Relaxed point defects in Hf2Pd3Ni3 (P63/mmc)

Each is one defect in a periodic cell, named by the atoms that it adds and removes. Nearby atoms may have rearranged, and its site needn't be the most stable one. Unless it was free, the lattice is the bulk crystal's, which may come from another functional.

One Ni vacancy (Hf12Ni17Pd18), relaxed in r2SCAN:
47
Lattice="8.1988 4.7336 0 -8.1988 4.7336 0 27.3292 0 8.8561" pbc="T T T"
Pd 1.374 2.367 0.004
Pd 4.087 2.369 0.011
Pd -5.467 4.741 0.004
Pd 0.012 4.727 0.019
Hf 2.733 4.737 0.021
Pd 5.454 4.726 0.015
Hf 8.194 4.731 0.001
Pd -1.374 7.097 0
Ni 6.877 0.817 2.214
Hf 5.437 3.124 2.215
Ni 8.161 3.116 2.214
Hf 10.932 3.144 2.214
Ni 9.599 5.508 2.214
Ni 12.264 5.508 2.214
Ni 1.252 5.619 2.214
Ni 4.214 5.619 2.214
Ni 6.788 5.55 2.214
Ni 5.504 7.85 2.214
Hf 8.227 7.858 2.213
Pd 9.562 2.371 4.429
Pd 12.299 2.371 4.432
Pd 15.038 2.363 4.428
Pd 5.453 4.727 4.409
Hf 8.195 4.732 4.431
Pd 10.933 4.741 4.424
Hf 13.669 4.731 4.427
Pd 16.409 4.726 4.413
Hf 19.13 4.737 4.407
Pd 9.577 7.103 4.417
Pd 12.29 7.1 4.424
Pd 15.024 7.095 4.431
Hf 19.127 1.569 6.647
Ni 15.079 3.914 6.649
Ni 17.716 3.914 6.635
Ni 20.536 3.916 6.631
Ni 23.17 3.913 6.638
Ni 26.023 3.913 6.646
Hf 16.398 6.304 6.642
Ni 19.129 6.349 6.623
Hf 21.867 6.303 6.638
Ni 24.596 6.361 6.642
Ni 21.865 1.616 6.661
Ni 20.457 8.65 6.653
Pd 23.233 2.371 8.855
Pd 25.97 2.362 8.853
Hf 24.6 4.732 8.854
Pd 28.694 7.104 8.852
